Relaxed structures: amorphous Sb23Ge22Te55

A learned potential made each cell by melting and quenching, and DFT then relaxed it at 0 K.

A cell of the glass, with its volume free (Ge21Sb22Te53), relaxed in r2SCAN+rVV10:
96
Lattice="14.7431 0 0 0 14.7431 0 0 0 14.7431" pbc="T T T"
Te 8.725 6.788 0.26
Ge 7.368 12.874 0.252
Ge 10.495 10.037 0.616
Te 4.001 10.183 0.591
Te 7.776 10.238 0.803
Te 2.365 2.364 0.946
Te 9.914 3.453 1.278
Ge 11.985 8.11 1.316
Te 13.219 1.319 1.373
Te 14.195 9.539 1.391
Ge 10.587 0.932 1.521
Te 4.792 6.132 1.54
Sb 2.516 7.867 1.619
Te 1.062 13.228 1.848
Te 5.44 13.92 1.801
Te 11.303 12.157 1.865
Ge 12.486 4.479 2.523
Sb 7.404 3.66 2.63
Te 0.666 5.383 2.599
Sb 3.559 11.951 2.742
Ge 8.192 8.822 3.351
Te 11.393 6.867 3.509
Ge 0.823 0.513 3.687
Te 10.056 0.108 3.954
Sb 7.454 1.155 4.218
Te 5.832 9.828 4.25
Sb 5.063 6.157 4.362
Sb 14.225 7.704 4.431
Te 4.492 3.327 4.512
Te 7.903 5.744 4.53
Te 3.29 0.076 4.728
Ge 0.442 11.471 4.674
Te 12.302 2.975 4.793
Te 2.401 8.363 4.799
Te 9.643 10.727 4.926
Sb 0.275 3.541 5.148
Te 14.089 13.818 5.593
Te 13.279 9.986 5.853
Ge 7.295 10.952 6.059
Te 8.306 2.342 6.652
Te 14.333 5.909 6.665
Te 2.403 11.435 6.668
Te 6.169 13.239 6.724
Ge 2.512 0.668 7.123
Sb 5.727 3.595 7.084
Sb 3.699 8.025 7.329
Te 2.751 5.391 7.538
Te 11.249 7.443 7.471
Ge 10.17 9.998 7.582
Te 10.157 13.369 7.724
Te 0.831 2.538 7.811
Te 7.533 9.234 8.05
Sb 1.007 13.414 8.106
Te 4.676 1.315 8.431
Sb 1.283 9.437 8.384
Sb 9.217 5.504 8.682
Sb 7.814 14.575 8.673
Te 11.371 3.651 9.141
Ge 5.687 11.101 9.204
Te 13.385 11.165 9.436
Te 13.243 0.552 9.643
Ge 5.925 6.073 9.915
Ge 11.691 8.738 9.917
Te 3.411 12.952 10.138
Te 7.243 3.603 10.153
Te 3.381 5.356 10.234
Te 14.018 7.437 10.409
Sb 11.314 13.366 10.406
Ge 2.704 10.42 10.499
Te 7.586 12.227 10.799
Te 4.911 9.228 11.062
Te 9.886 6.673 11.198
Ge 0.067 12.673 11.249
Ge 12.725 5.226 11.281
Te 0.239 3.742 11.443
Te 9.49 0.711 11.629
Te 3.167 1.709 11.849
Ge 10.842 3.05 11.796
Ge 13.162 1.908 11.902
Sb 5.901 0.823 11.96
Te 5.906 6.298 12.626
Te 1.375 10.791 12.726
Sb 8.24 8.511 12.826
Te 10.862 10.036 12.769
Sb 8.133 4.522 12.897
Sb 5.704 12.793 12.874
Sb 14.224 8.542 13.279
Te 12.993 12.885 13.255
Te 1.846 6.815 13.642
Ge 14.036 0.475 13.74
Ge 3.919 3.612 13.749
Sb 1.978 0.036 14.123
Te 12.365 6.195 14.19
Te 6.363 2.337 14.309
Sb 10.006 13.648 14.537
Sb 0.153 4.615 14.653

A cell of the glass, with its volume free (Ge23Sb24Te57), relaxed in r2SCAN+rVV10:
104
Lattice="15.001 0 0 0 15.001 0 0 0 15.001" pbc="T T T"
Sb 11.8 14.254 0.097
Te 0.845 4.363 0.496
Te 6.156 8.057 0.469
Te 10.135 8.605 0.529
Sb 9.579 3.25 0.579
Ge 1.598 7.051 0.591
Ge 13.436 10.265 0.597
Te 11.43 5.61 0.75
Te 1.042 11.169 0.929
Ge 3.816 9.664 1.047
Te 9.213 13.602 1.184
Ge 7.815 10.089 1.27
Te 5.391 11.893 1.641
Te 12.197 1.965 1.771
Sb 2.541 13.637 2.119
Sb 5.88 3.337 2.408
Te 3.443 1.406 2.487
Te 3.916 5.359 2.46
Sb 13.028 13.03 2.479
Sb 14.995 0.139 2.568
Ge 13.371 4.846 2.552
Te 14.821 7.208 2.781
Te 8.158 5.431 2.893
Ge 10.008 7.912 3.209
Ge 5.484 7.308 3.569
Te 3.381 9.028 3.665
Te 7.755 9.421 3.918
Te 11.792 9.942 3.923
Te 0.514 3.463 4.183
Te 11.154 14.438 4.168
Sb 9.556 11.784 4.428
Sb 9.625 3.748 4.65
Ge 5.078 11.477 4.577
Te 11.916 5.522 4.738
Ge 1.721 5.909 4.682
Te 6.977 13.671 4.682
Te 2.787 12.924 5.075
Sb 4.204 0.562 5.157
Te 5.884 3.111 5.374
Te 0.347 10.242 5.432
Sb 0.003 14.604 5.463
Ge 13.456 8.242 5.781
Te 12.653 1.202 5.894
Ge 3.682 4.646 6.145
Sb 1.724 1.783 6.179
Ge 13.651 3.994 6.267
Te 5.352 6.766 6.313
Ge 12.793 11.543 6.523
Te 9.431 7.731 6.724
Sb 8.732 5.016 7.131
Te 0.189 6.253 7.05
Te 5.744 10.693 7.143
Te 9.925 11.75 7.233
Ge 3.844 8.819 7.293
Te 8.924 1.152 7.522
Sb 7.461 13.679 7.458
Sb 1.091 9.463 8.001
Te 4.942 0.157 8.224
Te 12.909 9.416 8.188
Te 11.107 3.999 8.487
Te 13.81 13.134 8.513
Sb 6.64 2.445 8.674
Ge 11.459 14.565 8.669
Te 3.423 4.189 8.918
Sb 0.814 2.897 8.986
Te 2.024 12.05 9.1
Ge 10.022 7.561 9.254
Sb 12.395 6.285 9.618
Te 4.423 8.139 9.787
Te 7.89 6.313 10.239
Sb 4.513 11.157 10.194
Te 12.762 1.405 10.276
Te 1.978 0.762 10.401
Sb 1.903 6.616 10.475
Sb 8.338 11.716 10.478
Te 10.3 9.585 10.917
Te 10.178 13.72 10.996
Te 5.515 13.887 11.01
Te 7.452 1.854 11.31
Te 14.871 4.466 11.335
Sb 14.653 12.218 11.412
Ge 14.657 14.995 11.429
Ge 9.406 4.136 11.483
Te 0.034 8.756 11.531
Ge 5.911 3.962 12.213
Te 11.395 6.126 12.264
Ge 8.883 7.562 12.512
Sb 6.488 9.07 12.845
Te 3.293 6.19 12.916
Te 3.637 10.413 12.886
Sb 2.239 3.531 13.148
Te 10.631 1.983 13.228
Te 8.091 11.344 13.373
Te 12.533 11.723 13.506
Ge 1.65 12.134 13.515
Te 7.968 5.011 13.738
Sb 5.558 13.107 13.833
Ge 13.58 5.087 13.877
Te 14.795 0.8 13.964
Te 14.368 8.062 14.138
Te 2.94 14.402 14.147
Te 4.887 2.655 14.34
Ge 12.95 2.654 14.314
Te 7.232 0.237 14.965

A cell of the glass, with its volume free (Ge21Sb22Te53), relaxed in r2SCAN+rVV10:
96
Lattice="14.8355 0 0 0 14.8355 0 0 0 14.8355" pbc="T T T"
Ge 9.712 1.894 0.067
Te 4.185 2.277 0.19
Te 2.427 8.085 0.534
Te 14.592 11.812 0.52
Te 0.657 0.277 0.581
Sb 5.629 10.253 0.618
Ge 12.609 9.926 0.807
Te 10.004 7.733 1.429
Te 10.52 11.868 1.43
Sb 14.793 6.709 1.479
Sb 3.962 12.932 1.553
Sb 7.49 6.464 1.972
Ge 4.592 4.254 2.116
Sb 11.86 14.444 2.104
Te 12.318 4.758 2.191
Sb 2.816 0.607 2.532
Sb 1.786 11.237 2.546
Te 9.458 1.089 2.556
Te 1.915 4.125 2.619
Ge 8.566 10.195 2.651
Te 13.617 8.84 3.13
Te 5.607 2.121 3.517
Ge 11.484 7.059 3.665
Te 6.259 8.378 3.749
Te 13.801 1.562 3.985
Te 7.36 12.646 4.014
Te 1.038 13.492 4.087
Sb 11.64 3.324 4.519
Te 11.73 12.922 4.566
Te 10.065 9.528 4.819
Te 8.988 5.296 4.948
Ge 2.018 4.627 5.147
Te 3.69 10.377 5.266
Ge 8.209 7.798 5.378
Te 4.39 5.552 5.659
Te 0.032 6.282 5.686
Ge 5.53 12.106 5.813
Ge 12.876 0.036 5.935
Te 14.54 10.59 6.08
Sb 4.894 2.731 6.158
Te 2.057 2.258 6.304
Sb 9.238 12.433 6.342
Ge 2.083 12.372 6.427
Te 4.358 14.283 6.566
Sb 13.342 4.148 6.797
Sb 8.601 0.43 6.924
Te 12.295 8.186 7.4
Te 11.236 1.394 7.479
Ge 9.257 5.505 7.599
Te 0.038 14.387 7.634
Te 7.798 7.678 7.945
Te 6.881 11.193 7.905
Ge 13.783 12.026 8.1
Te 7.683 3.537 8.223
Sb 0.207 8.387 8.258
Sb 11.728 5.718 8.687
Te 11.321 12.541 8.82
Sb 1.15 4.382 9.005
Sb 4.999 5.514 9.225
Te 3.536 7.993 9.6
Te 3.046 11.483 9.713
Te 8.38 14.803 9.739
Sb 5.438 13.027 9.769
Sb 2.262 14.425 10.162
Te 14.163 2.664 10.263
Sb 11.558 10.033 10.287
Te 14.454 10.535 10.296
Te 14.659 6.474 10.54
Ge 8.219 2.512 10.631
Te 3.324 3.763 10.768
Te 10.762 3.24 11.045
Te 7.814 9.678 10.978
Te 6.675 5.789 11.457
Ge 1.227 1.55 11.672
Te 10.403 7.189 11.664
Ge 1.97 7.662 11.728
Te 14.821 13.95 11.789
Ge 6.255 11.552 11.917
Ge 11.417 0.677 12.063
Te 4.253 14.634 12.265
Ge 6.567 3.287 12.453
Te 11.377 11.337 12.766
Te 4.054 10.438 13.003
Te 8.921 0.177 13.131
Ge 10.988 4.996 13.202
Sb 3.044 5.803 13.399
Ge 0.809 9.381 13.437
Sb 9.318 9.375 13.358
Te 0.485 4.671 13.851
Te 13.509 7.685 13.915
Sb 2.446 13.009 13.889
Ge 1.658 2.303 14.067
Te 7.432 12.092 14.24
Te 8.489 4.198 14.259
Te 12.276 1.848 14.447
Te 6.431 7.675 14.477

A cell of the glass, with its volume free (Ge23Sb24Te57), relaxed in r2SCAN+rVV10:
104
Lattice="15.0774 0 0 0 15.0774 0 0 0 15.0774" pbc="T T T"
Sb 2.149 9.706 0.166
Ge 5.113 5.381 0.412
Ge 9.291 5.434 0.921
Sb 13.234 7.054 0.869
Te 4.347 11.755 1.023
Sb 6.902 13.457 1.272
Sb 7.296 8.895 1.665
Te 1.255 0.316 1.922
Te 10.073 8.263 1.947
Te 13.728 4.415 2.037
Sb 1.542 5.592 2.002
Te 3.985 7.363 1.976
Sb 13.484 13.887 1.989
Sb 9.936 1.683 2.101
Sb 3.911 2.016 2.177
Te 14.897 11.481 2.157
Te 11.016 12.298 2.438
Te 6.282 3.943 2.543
Te 7.814 0.289 3.431
Te 0.134 7.838 3.468
Te 7.526 11.505 3.582
Sb 12.743 10.412 3.777
Te 9.91 4.087 3.895
Ge 0.085 2.298 4.082
Te 2.489 3.83 4.146
Sb 5.239 5.844 4.421
Sb 13.195 6.081 4.427
Te 2.994 10.357 4.413
Te 12.268 0.795 4.538
Ge 9.348 13.292 4.543
Te 4.474 14.112 4.601
Te 7.136 7.94 4.911
Sb 1.857 12.886 4.907
Ge 9.815 7.354 4.979
Ge 5.348 11.594 5.433
Ge 10.941 2.677 5.854
Te 13.741 11.879 6.035
Te 0.848 0.732 6.14
Te 14.594 4.236 6.124
Te 10.239 9.916 6.06
Te 2.948 7.184 6.256
Ge 5.886 0.185 6.738
Ge 3.175 1.946 6.698
Te 5.924 4.209 6.755
Sb 11.42 14.358 6.881
Te 9.192 1.139 7.117
Te 13.772 7.589 7.214
Te 9.976 5.903 7.307
Ge 12.54 9.859 7.303
Te 7.448 13.078 7.298
Sb 1.304 9.052 7.639
Ge 2.382 12.923 7.636
Ge 12.52 3.46 7.677
Ge 4.11 5.606 8.038
Sb 6.982 9.153 8.206
Te 3.99 10.881 8.234
Te 3.819 14.987 8.55
Te 13.193 0.984 8.569
Te 2.345 3.731 8.762
Sb 8.193 3.706 8.947
Ge 9.045 7.603 9.072
Te 10.406 12.214 9.3
Te 0.444 12.749 9.447
Ge 12.313 5.227 9.601
Sb 6.131 12.802 9.837
Sb 5.241 7.222 9.927
Sb 12.534 10.504 9.89
Te 1.418 7.816 10.174
Te 6.335 2.041 10.442
Ge 11.443 0.944 10.703
Ge 3.497 9.487 10.721
Te 10.455 3.627 10.848
Te 7.682 5.941 10.781
Te 11.125 8.174 10.763
Te 7.161 10.332 10.832
Sb 3.737 2.905 11.187
Ge 2.079 11.562 11.219
Te 14.268 4.352 11.274
Te 7.967 14.304 11.664
Ge 13.469 1.977 11.947
Te 3.791 13.391 12.008
Te 12.622 13.493 12.112
Te 3.993 5.46 12.177
Sb 9.927 12.35 12.172
Sb 14.042 8.867 12.42
Te 0.617 0.709 12.677
Ge 9.838 1.374 13.229
Te 4.176 8.943 13.421
Te 0.625 11.36 13.448
Ge 5.531 11.367 13.534
Te 11.27 5.77 14.088
Te 0.347 6.984 14.122
Sb 10.09 8.504 14.073
Te 12.33 2.073 14.425
Te 12.466 9.983 14.503
Te 7.34 6.816 14.604
Ge 12.489 14.46 14.556
Sb 2.877 13.864 14.75
Te 8.039 10.85 14.781
Te 5.237 0.457 14.881
Te 9.871 14.248 14.931
Ge 0.387 2.057 15.042
Te 8.368 2.835 15.049
Te 2.794 3.486 15.061

A cell of the glass, with its volume free (Ge21Sb22Te53), relaxed in r2SCAN+rVV10:
96
Lattice="14.5765 0 0 0 14.5765 0 0 0 14.5765" pbc="T T T"
Ge 8.611 4.443 0.045
Ge 5.628 8.236 0.088
Te 3.35 9.558 0.535
Ge 11.01 1.706 0.958
Ge 7.666 13.579 0.992
Te 9.795 7.024 1.176
Te 1.816 0.059 1.646
Te 11.629 10.415 1.609
Sb 5.905 4.931 1.743
Te 13.648 3.318 1.98
Te 7.487 10.837 1.97
Te 1.425 6.506 2.175
Sb 12.855 13.022 2.244
Sb 1.863 2.9 2.328
Sb 7.057 7.579 2.375
Te 1.126 11.105 2.803
Sb 10.494 4.912 2.997
Ge 3.821 6.173 3.147
Te 10.246 13.939 3.167
Te 5.174 1.686 3.266
Sb 3.843 13.766 3.529
Sb 14.213 8.762 3.683
Sb 9.857 11.146 3.745
Ge 13.314 1.34 3.794
Te 4.635 8.574 3.949
Ge 7.852 0.831 4.233
Te 7.949 4.654 4.271
Te 11.521 6.876 4.762
Ge 0.088 12.434 4.92
Te 1.058 2.236 5.042
Te 6.82 13.022 5.037
Te 12.572 10.74 5.32
Te 11.66 2.801 5.439
Te 3.503 4.978 5.507
Ge 5.56 3.125 5.616
Sb 13.407 4.996 5.767
Te 1.17 8.226 6.025
Sb 5.844 6.813 6.115
Te 8.183 9.037 6.107
Sb 2.414 14.371 6.051
Ge 1.333 10.835 6.509
Ge 10.001 13.289 6.477
Te 3.91 11.58 6.662
Te 8.827 1.225 6.908
Sb 9.265 4.831 7.225
Te 12.565 13.986 7.288
Te 4.317 1.5 7.368
Ge 9.512 7.471 7.792
Sb 6.783 14.015 7.879
Te 12.029 8.197 8.049
Te 4.437 8.355 7.998
Te 6.633 4.687 8.32
Ge 11.832 1.728 8.514
Ge 7.119 10.085 8.454
Ge 12.309 11.393 8.515
Sb 13.235 5.578 8.641
Te 8.945 12.238 8.905
Te 14.418 2.536 8.973
Te 0.464 11.03 9.001
Te 2.823 5.212 9.191
Te 4.699 11.847 9.435
Te 10.759 4.573 9.724
Te 8.286 8.152 9.977
Sb 5.001 6.782 10.238
Te 3.202 14.185 10.312
Sb 3.07 2.942 10.746
Te 7.038 0.751 10.764
Sb 0.433 13.512 10.777
Te 11.408 0.569 10.976
Te 2.582 8.369 11.186
Sb 13.227 8.904 11.277
Te 12.107 11.482 11.306
Ge 13.172 2.86 11.428
Ge 5.636 2.84 11.737
Ge 9.429 2.34 11.822
Ge 6.674 12.73 11.917
Te 7.634 4.711 12.088
Te 14.555 5.447 12.135
Te 10.964 7.574 12.344
Sb 3.604 10.698 12.45
Te 6.649 9.494 12.593
Te 0.321 1.43 13.016
Te 1.093 12.038 13.114
Te 9.092 12.788 13.327
Sb 2.109 3.672 13.384
Te 11.16 3.714 13.616
Ge 3.099 14.46 13.554
Te 4.66 5.923 13.847
Ge 1.947 7.422 13.902
Te 4.734 2.164 14.111
Te 14.177 8.992 14.062
Sb 12.779 6.418 14.199
Sb 9.072 10.063 14.248
Te 5.258 12.9 14.24
Te 8.482 1.512 14.268
Te 12.32 14.239 14.338

A cell of the glass, with its volume free (Ge23Sb24Te57), relaxed in r2SCAN+rVV10:
104
Lattice="15.2034 0 0 0 15.2034 0 0 0 15.2034" pbc="T T T"
Te 8.602 1.174 0.062
Sb 7.339 6.323 0.276
Sb 5.995 2.407 0.372
Sb 2.625 9.675 0.436
Sb 7.045 10.197 0.407
Te 14.535 12.293 0.614
Te 12.586 2.586 0.915
Te 10.277 12.365 0.938
Sb 13.406 9.513 1.134
Ge 12.483 13.923 1.123
Te 13.013 6.5 1.345
Te 5.078 8.394 1.392
Te 1.799 6.132 1.659
Ge 7.485 13.925 1.668
Sb 9.981 3.385 1.834
Te 3.377 11.979 1.798
Te 0.416 0.318 1.86
Te 5.054 0.111 2.273
Sb 1.584 3.333 2.364
Te 6.782 4.282 2.354
Te 9.032 7.855 2.362
Ge 13.108 0.7 2.794
Ge 10.88 6.029 2.923
Sb 11.204 10.464 2.89
Te 0.161 9.353 3.216
Sb 0.194 12.166 3.354
Ge 14.607 6.41 3.511
Te 6.955 11.73 3.535
Te 8.828 15.081 3.768
Te 14.306 3.655 4.161
Te 3.722 3.447 4.311
Te 12.759 12.351 4.368
Sb 6.222 0.817 4.695
Sb 6.493 8.699 4.829
Te 12.077 7.282 5.018
Sb 9.107 12.503 5.182
Te 9.678 4.106 5.703
Sb 5.296 13.392 5.716
Te 1.94 15.007 5.726
Te 2.044 7.537 5.826
Te 5.857 6.054 5.969
Ge 2.268 2.384 6.187
Sb 13.914 15.142 6.164
Te 8.796 9.155 6.468
Te 1.135 11.546 6.555
Te 11.045 0 6.679
Sb 0.356 4.215 6.661
Te 4.877 10.135 6.781
Sb 11.917 5.209 6.986
Te 7.541 13.344 7.44
Ge 1.089 9.157 7.588
Sb 9.111 2.188 7.728
Ge 3.848 14.664 7.663
Ge 4.11 7.455 7.811
Te 14.088 2.164 7.917
Ge 7.64 6.182 7.977
Te 12.491 11.538 8.138
Sb 14.754 13.302 8.357
Te 3.624 2.043 8.48
Te 14.07 8.108 8.493
Sb 7.141 10.075 8.621
Te 2.771 5.157 8.913
Sb 10.282 6.474 9.122
Sb 10.577 13.697 9.18
Te 7.067 3.863 9.26
Te 11.019 3.14 9.577
Ge 15.146 5.561 9.71
Ge 1.308 1.086 9.827
Te 6.317 7.562 9.85
Te 2.484 9.182 9.847
Te 3.488 13.154 9.816
Te 10.023 9.199 9.898
Te 12.84 15.072 10.209
Ge 13.31 10.039 10.267
Ge 6.39 14.445 10.463
Ge 9.108 4.625 10.879
Te 8.936 0.482 10.997
Te 12.495 5.977 11.174
Ge 1.168 7.27 11.207
Te 0.627 3.183 11.413
Ge 3.311 3.989 11.38
Ge 2.959 0.008 11.471
Te 15.07 11.685 11.535
Te 10.776 11.884 11.764
Te 6.949 12.191 11.976
Ge 13.013 13.24 12.105
Ge 9.273 7.7 12.222
Ge 12.778 8.389 12.178
Te 5.302 0.852 12.295
Te 3.078 6.362 12.812
Ge 8.699 3.241 13.107
Sb 9.083 13.795 13.08
Te 6.975 8.619 13.222
Te 3.596 10.703 13.184
Te 6.299 4.438 13.317
Te 15.104 8.286 13.327
Te 1.748 14.08 13.52
Te 12.494 15.095 13.911
Te 10.998 8.841 13.978
Sb 0.458 1.259 14.298
Ge 1.1 5.198 14.363
Te 9.988 5.067 14.74
Sb 5.25 12.383 14.706
Te 2.77 2.941 14.758
